Relaxed structures from a DFT study of Cu at the coincidence interface of Ru(0001) with two sheets of graphene

They can include metastable forms and reference structures, such as a clean host or a free molecule. Learned potentials proposed many of the starting structures, and made any amorphous part.

A periodic cell (CuRu95), relaxed in r2SCAN+rVV10:
96
Lattice="10.7872 0 0 -5.3936 9.342 0 0 0 12.7525" pbc="T T T"
Cu -0.002 1.556 1.061
Ru 2.699 1.558 1.062
Ru 5.392 1.557 1.061
Ru 8.084 1.557 1.061
Ru -1.353 3.895 1.061
Ru 1.35 3.896 1.062
Ru 4.044 3.892 1.061
Ru 6.74 3.892 1.061
Ru -2.699 6.227 1.061
Ru -0.002 6.229 1.061
Ru 2.695 6.227 1.061
Ru 5.392 6.228 1.061
Ru -4.046 8.56 1.062
Ru -1.348 8.562 1.061
Ru 1.345 8.562 1.061
Ru 4.042 8.559 1.061
Ru 1.337 0.783 3.201
Ru 4.046 0.778 3.187
Ru 6.737 0.778 3.187
Ru 9.445 0.784 3.2
Ru -0.002 3.103 3.199
Ru 2.694 3.114 3.181
Ru 5.391 3.114 3.19
Ru 8.089 3.113 3.18
Ru 4.043 5.45 3.19
Ru 6.739 5.45 3.189
Ru -1.353 5.452 3.186
Ru 1.348 5.452 3.186
Ru -2.697 7.783 3.186
Ru -0.003 7.785 3.188
Ru 2.693 7.782 3.186
Ru 5.391 7.786 3.181
Ru -0.002 1.556 5.312
Ru 2.694 1.554 5.308
Ru 5.392 1.557 5.313
Ru 8.088 1.554 5.309
Ru -1.348 3.893 5.308
Ru 1.344 3.893 5.309
Ru 4.04 3.89 5.311
Ru 6.743 3.89 5.311
Ru -2.699 6.227 5.313
Ru -0.002 6.226 5.311
Ru 2.695 6.227 5.313
Ru 5.391 6.23 5.311
Ru -4.045 8.564 5.309
Ru -1.351 8.563 5.311
Ru 1.347 8.563 5.311
Ru 4.041 8.565 5.308
Ru 1.345 0.779 7.437
Ru 4.042 0.779 7.438
Ru 6.741 0.779 7.437
Ru 9.437 0.779 7.438
Ru -0.002 3.113 7.438
Ru 2.693 3.113 7.438
Ru 5.391 3.114 7.437
Ru 8.089 3.113 7.437
Ru -1.351 5.448 7.437
Ru 1.347 5.448 7.437
Ru 4.043 5.45 7.437
Ru 6.74 5.449 7.437
Ru -2.7 7.785 7.438
Ru -0.003 7.785 7.437
Ru 2.696 7.785 7.437
Ru 5.391 7.786 7.437
Ru -0.002 1.556 9.563
Ru 2.695 1.554 9.566
Ru 5.392 1.557 9.562
Ru 8.089 1.554 9.567
Ru -1.348 3.893 9.567
Ru 1.344 3.893 9.567
Ru 4.041 3.89 9.564
Ru 6.743 3.89 9.565
Ru -2.699 6.227 9.562
Ru -0.002 6.226 9.565
Ru 2.695 6.227 9.562
Ru 5.392 6.23 9.564
Ru -4.045 8.564 9.566
Ru -1.351 8.563 9.565
Ru 1.347 8.563 9.565
Ru 4.041 8.564 9.567
Ru 1.338 0.784 11.674
Ru 4.046 0.778 11.688
Ru 6.737 0.778 11.688
Ru 9.446 0.784 11.675
Ru -0.003 3.103 11.676
Ru 2.694 3.113 11.694
Ru 5.391 3.114 11.685
Ru 8.089 3.114 11.694
Ru 4.043 5.45 11.685
Ru 6.739 5.45 11.685
Ru -1.352 5.452 11.689
Ru 1.348 5.452 11.688
Ru -2.697 7.782 11.688
Ru -0.002 7.785 11.687
Ru 2.694 7.782 11.689
Ru 5.391 7.786 11.694

A periodic cell (CuRu96), relaxed in r2SCAN+rVV10:
97
Lattice="10.7872 0 0 -5.3936 9.342 0 0 0 12.7525" pbc="T T T"
Ru -0.057 1.523 1.04
Ru 2.634 1.526 1.046
Ru 5.325 1.523 1.04
Ru 1.29 3.852 1.046
Ru 3.976 3.853 1.045
Ru 2.634 6.184 1.04
Ru 8.028 1.518 1.059
Ru -1.401 3.863 1.057
Ru 6.667 3.863 1.058
Ru -2.761 6.19 1.06
Ru -0.065 6.178 1.058
Ru 5.331 6.177 1.058
Ru -4.096 8.532 1.057
Ru -1.423 8.531 1.059
Ru 1.286 8.527 1.058
Ru 3.981 8.527 1.058
Ru 1.297 0.737 3.16
Ru 3.97 0.736 3.162
Ru 6.679 0.741 3.161
Ru 9.375 0.741 3.161
Ru -0.062 3.09 3.162
Ru 2.634 3.078 3.159
Ru 5.329 3.091 3.162
Ru 8.026 3.084 3.18
Ru -1.417 5.415 3.173
Ru 1.274 5.405 3.162
Ru 3.993 5.405 3.161
Ru 6.684 5.415 3.174
Ru -2.761 7.742 3.174
Ru -0.069 7.745 3.179
Ru 2.633 7.75 3.16
Ru 5.336 7.745 3.179
Ru -0.016 1.546 5.206
Ru 5.284 1.548 5.206
Ru 2.634 6.137 5.205
Ru 2.633 1.524 5.282
Ru 8.028 1.538 5.274
Ru -1.412 3.861 5.293
Ru 1.289 3.852 5.282
Ru 3.979 3.853 5.282
Ru 6.679 3.861 5.294
Ru -2.76 6.19 5.314
Ru -0.068 6.188 5.292
Ru 5.336 6.188 5.293
Ru -4.103 8.523 5.292
Ru -1.417 8.523 5.293
Ru 1.269 8.516 5.274
Ru 3.998 8.516 5.274
Ru 6.466 0.862 7.228
Ru 9.587 0.864 7.229
Ru 2.632 7.504 7.228
Ru 1.296 0.752 7.42
Ru 3.97 0.752 7.419
Ru -0.049 3.082 7.419
Ru 2.633 3.077 7.423
Ru 5.316 3.082 7.419
Ru 8.026 3.064 7.42
Ru -1.411 5.412 7.423
Ru 1.288 5.398 7.419
Ru 3.978 5.398 7.418
Ru 6.678 5.412 7.424
Ru -2.76 7.749 7.423
Ru -0.052 7.755 7.42
Ru 5.319 7.754 7.42
Cu 2.633 9.305 8.486
Ru 2.634 1.519 9.549
Ru 1.284 3.856 9.548
Ru 3.983 3.856 9.548
Ru -2.76 6.191 9.548
Ru -0.075 1.513 9.552
Ru 5.341 1.514 9.551
Ru -1.415 3.87 9.553
Ru 6.682 3.87 9.554
Ru -0.078 6.186 9.553
Ru 2.634 6.204 9.552
Ru 5.345 6.186 9.553
Ru -4.096 8.516 9.552
Ru -1.423 8.516 9.553
Ru 8.028 1.764 9.743
Ru 1.073 8.404 9.744
Ru 4.195 8.406 9.744
Ru 1.29 0.745 11.679
Ru 3.977 0.745 11.68
Ru 6.662 0.751 11.698
Ru 9.392 0.752 11.698
Ru -0.058 3.08 11.68
Ru 2.633 3.078 11.658
Ru 5.324 3.08 11.679
Ru -1.416 5.415 11.69
Ru 1.285 5.407 11.679
Ru 3.982 5.407 11.678
Ru 6.681 5.415 11.69
Ru -2.76 7.744 11.69
Ru 2.633 7.729 11.698
Ru 8.026 3.13 11.766
Ru -0.111 7.721 11.766
Ru 5.377 7.72 11.766

A periodic cell (C64CuRu90), relaxed in r2SCAN+rVV10 with the first 45 atoms held:
155
Lattice="9.4387 2.3355 0 -6.7419 7.0064 0 -5.3935 1.557 21.6788" pbc="T T T"
C 0.652 2.34 15.32
C -6.762 7.011 15.32
C -4.403 7.597 15.32
C -5.752 7.985 15.275
C -1.706 1.754 15.358
C -3.054 2.145 15.386
C -0.696 2.728 15.373
C 3.01 2.925 15.358
C 1.661 3.314 15.373
C -3.391 3.509 15.397
C 5.372 3.507 15.397
C -4.739 3.899 15.386
C 4.023 3.898 15.386
C -5.076 5.262 15.358
C 3.686 5.261 15.397
C -6.424 5.65 15.373
C -4.065 6.236 15.373
C -8.11 7.398 15.373
C -3.393 8.57 15.373
C -1.033 4.089 15.487
C -2.381 4.481 15.474
C 1.326 4.673 15.488
C 2.339 5.649 15.474
C -2.72 5.847 15.488
C 2.005 7.013 15.487
C -2.046 8.182 15.487
C 0.319 8.764 15.488
C -1.033 9.153 15.474
C -0.021 5.062 15.56
C -0.358 6.428 15.624
C -1.71 6.819 15.56
C 0.657 7.403 15.56
Ru -3.054 1.765 18.671
Ru -7.096 4.091 18.667
Ru -4.411 4.089 18.671
Ru -1.71 4.089 18.667
Ru 1.001 4.087 18.668
Ru 3.694 4.088 18.671
Ru -8.449 6.44 18.668
Ru -5.756 6.429 18.675
Ru -3.065 6.421 18.668
Ru -0.358 6.428 18.653
Ru -7.097 8.766 18.675
Ru -4.402 8.759 18.675
Ru -1.707 8.768 18.667
Ru -0.358 0.201 1.166
Ru -1.707 2.539 1.16
Ru 0.991 2.539 1.162
Ru 3.689 2.54 1.167
Ru 6.383 2.538 1.165
Ru -3.053 4.872 1.159
Ru -0.358 4.873 1.18
Ru 2.339 4.872 1.159
Ru 5.037 4.873 1.16
Ru -4.402 7.21 1.166
Ru -1.704 7.209 1.161
Ru 0.991 7.206 1.16
Ru 3.69 7.206 1.166
Ru 0.993 0.981 3.298
Ru -3.053 3.317 3.308
Ru -0.356 3.316 3.296
Ru 2.34 3.319 3.305
Ru 5.037 3.318 3.3
Ru 7.732 3.314 3.294
Ru -4.401 5.651 3.292
Ru -1.705 5.652 3.296
Ru 0.993 5.653 3.297
Ru 3.692 5.65 3.296
Ru -3.054 7.991 3.296
Ru -0.357 7.987 3.306
Ru 2.342 7.987 3.294
Ru -1.707 2.536 5.423
Ru 0.997 2.538 5.423
Ru 3.686 2.541 5.439
Ru 6.387 2.538 5.438
Ru -3.057 4.872 5.426
Ru -0.356 4.873 5.437
Ru 2.346 4.871 5.424
Ru 5.039 4.875 5.436
Ru -7.101 7.207 5.43
Ru -4.401 7.208 5.431
Ru -1.706 7.212 5.422
Ru 0.994 7.214 5.422
Ru 3.694 7.206 5.435
Ru -0.362 3.332 7.53
Ru -1.695 5.643 7.538
Ru 0.986 5.644 7.533
Ru -5.758 7.984 7.539
Ru -1.702 0.977 7.559
Ru -3.037 3.32 7.567
Ru 2.331 3.318 7.57
Ru 5.036 3.307 7.556
Ru -4.399 5.66 7.558
Ru 3.686 5.659 7.559
Ru -3.053 7.995 7.556
Ru -0.355 7.983 7.575
Ru 2.353 7.975 7.552
Ru -1.704 2.534 9.628
Ru 0.957 2.544 9.613
Ru 3.718 2.525 9.645
Ru -5.716 4.862 9.647
Ru -3.052 4.88 9.612
Cu -0.363 4.882 9.599
Ru 2.333 4.857 9.62
Ru 5.029 4.876 9.573
Ru -7.099 7.163 9.59
Ru -4.401 7.249 9.591
Ru -1.7 7.201 9.586
Ru 0.996 7.181 9.581
Ru -0.331 9.568 9.617
C -4.45 2.525 11.802
C -5.467 6.603 11.813
C -6.839 6.988 11.832
C -4.431 7.562 11.83
C -4.793 8.945 11.833
C -1.755 1.758 11.899
C 0.604 2.357 11.912
C 2.965 2.911 11.852
C 5.327 3.479 11.857
C 2.597 4.293 11.948
C -5.127 5.237 11.869
C 3.618 5.25 11.895
C -9.513 7.748 11.915
C -7.152 8.37 11.856
C -2.43 9.499 11.912
C -3.425 3.503 11.982
C -6.162 4.281 11.966
C -3.751 4.858 12.009
C -2.073 3.118 12.087
C -7.843 6.019 12.163
C 1.931 6.999 12.228
C -3.089 7.175 12.158
C -2.087 8.142 12.207
C 0.257 8.738 12.234
C 0.271 3.696 12.297
C 1.272 4.667 12.317
C -2.751 5.821 12.283
C -1.071 4.074 12.393
C -0.748 7.771 12.426
C -1.417 5.431 12.521
C 0.941 6.023 12.469
C -0.408 6.411 12.581
Ru -4.403 2.535 20.717
Ru -1.708 2.54 20.714
Ru -5.754 4.872 20.71
Ru -3.055 4.87 20.712
Ru -0.358 4.873 20.706
Ru 2.34 4.871 20.711
Ru -9.798 7.208 20.712
Ru -7.1 7.206 20.708
Ru -4.404 7.203 20.708
Ru -1.704 7.206 20.706
Ru 0.989 7.207 20.709
Ru -5.75 9.545 20.715
Ru -3.05 9.542 20.714

A periodic cell (C64CuRu90), relaxed in r2SCAN+rVV10 with the first 45 atoms held:
155
Lattice="9.4387 2.3355 0 -6.7419 7.0064 0 -5.3935 1.557 21.6788" pbc="T T T"
C 0.652 2.34 15.32
C -6.762 7.011 15.32
C -4.403 7.597 15.32
C -5.752 7.985 15.275
C -1.706 1.754 15.358
C -3.054 2.145 15.386
C -0.696 2.728 15.373
C 3.01 2.925 15.358
C 1.661 3.314 15.373
C -3.391 3.509 15.397
C 5.372 3.507 15.397
C -4.739 3.899 15.386
C 4.023 3.898 15.386
C -5.076 5.262 15.358
C 3.686 5.261 15.397
C -6.424 5.65 15.373
C -4.065 6.236 15.373
C -8.11 7.398 15.373
C -3.393 8.57 15.373
C -1.033 4.089 15.487
C -2.381 4.481 15.474
C 1.326 4.673 15.488
C 2.339 5.649 15.474
C -2.72 5.847 15.488
C 2.005 7.013 15.487
C -2.046 8.182 15.487
C 0.319 8.764 15.488
C -1.033 9.153 15.474
C -0.021 5.062 15.56
C -0.358 6.428 15.624
C -1.71 6.819 15.56
C 0.657 7.403 15.56
Ru -3.054 1.765 18.671
Ru -7.096 4.091 18.667
Ru -4.411 4.089 18.671
Ru -1.71 4.089 18.667
Ru 1.001 4.087 18.668
Ru 3.694 4.088 18.671
Ru -8.449 6.44 18.668
Ru -5.756 6.429 18.675
Ru -3.065 6.421 18.668
Ru -0.358 6.428 18.653
Ru -7.097 8.766 18.675
Ru -4.402 8.759 18.675
Ru -1.707 8.768 18.667
Ru -0.363 0.195 1.166
Ru -1.715 2.529 1.16
Ru 0.986 2.53 1.165
Ru 3.682 2.533 1.159
Ru 6.378 2.532 1.158
Ru -3.062 4.864 1.157
Ru -0.365 4.865 1.165
Ru 2.335 4.866 1.158
Ru 5.03 4.865 1.171
Ru -4.409 7.2 1.169
Ru -1.712 7.202 1.164
Ru 0.985 7.202 1.164
Ru 3.684 7.2 1.159
Ru 0.983 0.968 3.301
Ru -3.063 3.305 3.293
Ru -0.367 3.304 3.293
Ru 2.331 3.307 3.304
Ru 5.028 3.304 3.295
Ru 7.724 3.305 3.301
Ru -4.411 5.639 3.306
Ru -1.715 5.641 3.293
Ru 0.982 5.639 3.291
Ru 3.678 5.641 3.293
Ru -3.064 7.974 3.291
Ru -0.365 7.974 3.294
Ru 2.332 7.977 3.294
Ru -1.716 2.521 5.421
Ru 0.979 2.525 5.429
Ru 3.674 2.519 5.416
Ru 6.378 2.52 5.415
Ru -3.068 4.859 5.421
Ru -0.371 4.857 5.431
Ru 2.322 4.856 5.421
Ru 5.022 4.86 5.428
Ru -7.113 7.19 5.43
Ru -4.411 7.19 5.438
Ru -1.721 7.189 5.429
Ru 0.982 7.191 5.43
Ru 3.678 7.194 5.424
Ru -3.081 3.283 7.524
Ru -0.381 3.298 7.549
Ru 5.021 3.31 7.519
Ru 3.681 5.621 7.53
Ru -5.766 7.962 7.544
Ru -1.724 0.96 7.562
Ru 2.335 3.303 7.551
Ru -4.417 5.631 7.572
Ru -1.718 5.621 7.566
Ru 0.97 5.638 7.561
Ru -3.064 7.976 7.551
Ru -0.38 7.959 7.563
Ru 2.329 7.965 7.564
Ru -1.741 2.503 9.645
Ru 0.958 2.519 9.559
Ru 3.69 2.554 9.614
Ru -5.77 4.806 9.63
Ru -3.098 4.847 9.604
Ru -0.393 4.833 9.619
Cu 5.026 4.835 9.578
Ru 2.311 4.861 9.625
Ru -7.089 7.148 9.611
Ru -4.395 7.215 9.639
Ru -1.731 7.177 9.583
Ru 0.95 7.204 9.575
Ru -0.373 9.516 9.577
C 0.955 2.464 11.758
C -5.116 6.739 11.818
C -4.418 9.073 11.829
C -1.745 3.236 11.937
C 0.623 3.845 11.878
C -3.408 4.989 11.918
C -4.778 5.37 11.874
C -6.496 7.12 11.901
C -4.079 7.698 11.879
C -6.817 8.486 11.854
C -1.428 1.866 11.983
C 3.339 3.03 11.97
C -3.095 3.619 12.031
C -0.721 4.24 11.959
C -5.799 4.41 11.982
C 2.99 4.412 11.991
C 1.64 4.821 11.994
C 3.998 5.379 12.107
C -4.105 2.653 12.187
C -2.398 5.964 12.173
C -7.49 6.162 12.235
C 2.291 7.142 12.221
C -2.732 7.316 12.178
C 5.667 3.624 12.303
C -1.054 5.58 12.27
C 1.294 6.17 12.289
C -9.173 7.901 12.255
C -2.075 9.648 12.263
C -1.74 8.288 12.393
C 0.611 8.882 12.409
C -0.05 6.544 12.458
C -0.394 7.905 12.537
Ru -4.405 2.532 20.716
Ru -1.71 2.534 20.711
Ru -5.756 4.866 20.712
Ru -3.058 4.867 20.712
Ru -0.36 4.872 20.702
Ru 2.338 4.868 20.712
Ru -9.8 7.205 20.712
Ru -7.104 7.204 20.712
Ru -4.406 7.202 20.712
Ru -1.706 7.201 20.702
Ru 0.984 7.202 20.702
Ru -5.753 9.539 20.713
Ru -3.055 9.539 20.713

A periodic cell (C64CuRu90), relaxed in r2SCAN+rVV10 with the first 45 atoms held:
155
Lattice="9.4387 2.3355 0 -6.7419 7.0064 0 -5.3935 1.557 21.6788" pbc="T T T"
C 0.652 2.34 15.32
C -6.762 7.011 15.32
C -4.403 7.597 15.32
C -5.752 7.985 15.275
C -1.706 1.754 15.358
C -3.054 2.145 15.386
C -0.696 2.728 15.373
C 3.01 2.925 15.358
C 1.661 3.314 15.373
C -3.391 3.509 15.397
C 5.372 3.507 15.397
C -4.739 3.899 15.386
C 4.023 3.898 15.386
C -5.076 5.262 15.358
C 3.686 5.261 15.397
C -6.424 5.65 15.373
C -4.065 6.236 15.373
C -8.11 7.398 15.373
C -3.393 8.57 15.373
C -1.033 4.089 15.487
C -2.381 4.481 15.474
C 1.326 4.673 15.488
C 2.339 5.649 15.474
C -2.72 5.847 15.488
C 2.005 7.013 15.487
C -2.046 8.182 15.487
C 0.319 8.764 15.488
C -1.033 9.153 15.474
C -0.021 5.062 15.56
C -0.358 6.428 15.624
C -1.71 6.819 15.56
C 0.657 7.403 15.56
Ru -3.054 1.765 18.671
Ru -7.096 4.091 18.667
Ru -4.411 4.089 18.671
Ru -1.71 4.089 18.667
Ru 1.001 4.087 18.668
Ru 3.694 4.088 18.671
Ru -8.449 6.44 18.668
Ru -5.756 6.429 18.675
Ru -3.065 6.421 18.668
Ru -0.358 6.428 18.653
Ru -7.097 8.766 18.675
Ru -4.402 8.759 18.675
Ru -1.707 8.768 18.667
Ru -0.349 0.2 1.163
Ru -1.7 2.537 1.157
Ru 1.001 2.537 1.169
Ru 3.697 2.536 1.164
Ru 6.391 2.536 1.164
Ru -3.045 4.87 1.176
Ru -0.351 4.87 1.161
Ru 2.35 4.871 1.162
Ru 5.045 4.872 1.155
Ru -4.391 7.206 1.161
Ru -1.697 7.205 1.16
Ru 1.002 7.205 1.165
Ru 3.7 7.203 1.161
Ru 1.006 0.98 3.295
Ru -3.039 3.312 3.296
Ru -0.343 3.313 3.301
Ru 2.356 3.314 3.298
Ru 5.049 3.312 3.293
Ru 7.747 3.312 3.293
Ru -4.387 5.648 3.292
Ru -1.69 5.648 3.296
Ru 1.01 5.648 3.295
Ru 3.705 5.647 3.307
Ru -3.039 7.984 3.308
Ru -0.341 7.985 3.29
Ru 2.355 7.982 3.292
Ru -1.683 2.53 5.415
Ru 1.01 2.535 5.436
Ru 3.709 2.535 5.439
Ru 6.402 2.531 5.433
Ru -3.036 4.867 5.432
Ru -0.331 4.867 5.419
Ru 2.365 4.87 5.436
Ru 5.053 4.862 5.424
Ru -7.08 7.205 5.426
Ru -4.383 7.205 5.418
Ru -1.684 7.212 5.421
Ru 1.015 7.203 5.429
Ru 3.707 7.2 5.426
Ru -1.695 0.973 7.543
Ru -3.03 3.324 7.533
Ru -4.362 5.641 7.527
Ru -1.692 5.642 7.527
Ru -5.724 7.989 7.543
Ru 2.373 7.983 7.545
Ru -0.344 3.314 7.555
Ru 2.353 3.308 7.561
Ru 5.067 3.298 7.565
Ru 1.022 5.649 7.562
Ru 3.723 5.655 7.573
Ru -3.031 7.979 7.565
Ru -0.318 7.97 7.557
Ru -1.714 2.523 9.6
Ru 1.006 2.524 9.644
Ru 3.747 2.536 9.616
Ru 2.344 4.845 9.601
Ru -5.701 4.862 9.647
Cu -3.015 4.883 9.59
Ru -0.352 4.88 9.576
Ru 5.068 4.889 9.614
Ru -7.074 7.214 9.553
Ru -4.375 7.227 9.606
Ru -1.667 7.18 9.576
Ru 1.077 7.183 9.611
Ru -0.328 9.501 9.633
C -0.617 1.568 11.848
C 1.743 2.127 11.839
C 2.757 3.104 11.828
C -7.022 7.191 11.755
C -2.975 0.965 11.873
C -1.96 1.974 11.917
C 0.398 2.547 11.929
C -4.64 2.731 11.909
C 4.103 2.69 11.866
C 5.116 3.694 11.857
C -6.346 4.473 11.89
C 2.397 4.484 11.871
C 3.429 5.445 11.874
C -8.05 6.21 11.885
C -5.653 6.79 11.875
C -4.635 7.748 11.923
C -5.311 5.426 11.999
C 1.711 7.185 11.956
C 0.035 8.935 11.973
C 0.057 3.901 12.231
C 1.059 4.869 12.202
C -2.305 8.34 12.185
C -2.295 3.31 12.27
C -3.639 3.693 12.257
C -3.981 5.04 12.327
C 0.721 6.224 12.285
C -3.308 7.367 12.254
C -0.966 7.963 12.266
C -1.287 4.274 12.436
C -2.98 6.016 12.47
C -0.619 6.611 12.46
C -1.628 5.634 12.562
Ru -4.399 2.536 20.716
Ru -1.702 2.538 20.715
Ru -5.748 4.868 20.714
Ru -3.051 4.869 20.71
Ru -0.354 4.871 20.704
Ru 2.344 4.869 20.712
Ru -9.791 7.206 20.707
Ru -7.1 7.205 20.708
Ru -4.396 7.204 20.712
Ru -1.701 7.205 20.707
Ru 0.993 7.208 20.703
Ru -5.745 9.543 20.712
Ru -3.048 9.54 20.713

A periodic cell (C64CuRu90), relaxed in r2SCAN+rVV10 with the first 45 atoms held:
155
Lattice="9.4387 2.3355 0 -6.7419 7.0064 0 -5.3935 1.557 21.6788" pbc="T T T"
C 0.652 2.34 15.32
C -6.762 7.011 15.32
C -4.403 7.597 15.32
C -5.752 7.985 15.275
C -1.706 1.754 15.358
C -3.054 2.145 15.386
C -0.696 2.728 15.373
C 3.01 2.925 15.358
C 1.661 3.314 15.373
C -3.391 3.509 15.397
C 5.372 3.507 15.397
C -4.739 3.899 15.386
C 4.023 3.898 15.386
C -5.076 5.262 15.358
C 3.686 5.261 15.397
C -6.424 5.65 15.373
C -4.065 6.236 15.373
C -8.11 7.398 15.373
C -3.393 8.57 15.373
C -1.033 4.089 15.487
C -2.381 4.481 15.474
C 1.326 4.673 15.488
C 2.339 5.649 15.474
C -2.72 5.847 15.488
C 2.005 7.013 15.487
C -2.046 8.182 15.487
C 0.319 8.764 15.488
C -1.033 9.153 15.474
C -0.021 5.062 15.56
C -0.358 6.428 15.624
C -1.71 6.819 15.56
C 0.657 7.403 15.56
Ru -3.054 1.765 18.671
Ru -7.096 4.091 18.667
Ru -4.411 4.089 18.671
Ru -1.71 4.089 18.667
Ru 1.001 4.087 18.668
Ru 3.694 4.088 18.671
Ru -8.449 6.44 18.668
Ru -5.756 6.429 18.675
Ru -3.065 6.421 18.668
Ru -0.358 6.428 18.653
Ru -7.097 8.766 18.675
Ru -4.402 8.759 18.675
Ru -1.707 8.768 18.667
Ru -0.356 0.202 1.16
Ru -1.705 2.537 1.176
Ru 0.992 2.536 1.162
Ru 3.691 2.538 1.167
Ru 6.385 2.539 1.158
Ru -3.052 4.871 1.157
Ru -0.358 4.872 1.16
Ru 2.343 4.872 1.161
Ru 5.039 4.872 1.153
Ru -4.401 7.209 1.166
Ru -1.704 7.208 1.165
Ru 0.993 7.206 1.164
Ru 3.691 7.207 1.165
Ru 0.995 0.98 3.308
Ru -3.053 3.316 3.295
Ru -0.353 3.317 3.294
Ru 2.346 3.317 3.293
Ru 5.04 3.317 3.306
Ru 7.736 3.313 3.292
Ru -4.399 5.652 3.291
Ru -1.703 5.651 3.304
Ru 0.997 5.652 3.294
Ru 3.691 5.651 3.295
Ru -3.051 7.989 3.299
Ru -0.355 7.984 3.292
Ru 2.346 7.985 3.294
Ru -1.704 2.537 5.424
Ru 1.001 2.538 5.419
Ru 3.691 2.542 5.44
Ru 6.386 2.534 5.419
Ru -3.053 4.876 5.418
Ru -0.352 4.88 5.416
Ru 2.35 4.871 5.435
Ru 5.036 4.87 5.421
Ru -7.091 7.204 5.416
Ru -4.399 7.205 5.432
Ru -1.701 7.209 5.433
Ru 0.998 7.207 5.431
Ru 3.695 7.206 5.441
Ru -1.702 0.99 7.514
Ru -3.032 3.309 7.517
Ru -0.366 3.309 7.505
Ru -5.753 7.99 7.548
Ru 2.338 3.31 7.559
Ru 5.05 3.306 7.567
Ru -1.703 5.646 7.578
Ru 1.006 5.642 7.563
Ru -4.397 5.653 7.558
Ru 3.699 5.662 7.564
Ru -3.047 7.99 7.557
Ru -0.348 7.982 7.572
Ru 2.341 7.978 7.555
Cu -1.695 2.538 9.572
Ru 0.949 2.537 9.62
Ru 2.368 4.842 9.61
Ru -3.046 4.866 9.615
Ru -0.365 4.856 9.577
Ru 5.073 4.869 9.589
Ru -7.109 7.195 9.59
Ru -4.394 7.221 9.597
Ru -1.678 7.219 9.587
Ru 0.991 7.162 9.586
Ru -0.321 9.554 9.613
Ru 3.706 2.535 9.651
Ru -5.751 4.873 9.663
C 2.938 2.945 11.81
C -5.15 5.273 11.844
C -5.498 6.641 11.811
C -4.463 7.597 11.841
C -4.83 8.98 11.81
C -4.467 2.558 11.852
C -6.189 4.32 11.902
C 2.572 4.329 11.895
C 3.599 5.285 11.85
C -6.872 7.033 11.875
C -2.455 9.537 11.922
C 0.565 2.383 11.951
C 5.305 3.519 11.952
C -3.775 4.891 12.018
C -7.192 8.403 12.031
C -3.447 3.531 12.068
C -9.539 7.803 12.11
C -1.782 1.782 12.197
C 0.238 3.739 12.248
C 1.243 4.71 12.243
C -7.873 6.055 12.161
C 1.899 7.035 12.172
C -3.127 7.213 12.188
C -2.123 8.18 12.229
C -2.116 3.138 12.286
C -2.788 5.861 12.314
C 0.226 8.773 12.276
C -1.107 4.113 12.408
C 0.911 6.063 12.415
C -0.783 7.805 12.431
C -1.449 5.474 12.514
C -0.438 6.448 12.557
Ru -4.402 2.536 20.717
Ru -1.706 2.539 20.712
Ru -5.755 4.868 20.709
Ru -3.053 4.87 20.709
Ru -0.357 4.873 20.707
Ru 2.341 4.874 20.708
Ru -9.798 7.208 20.71
Ru -7.101 7.207 20.714
Ru -4.4 7.205 20.712
Ru -1.705 7.206 20.706
Ru 0.991 7.205 20.702
Ru -5.75 9.543 20.711
Ru -3.051 9.54 20.713
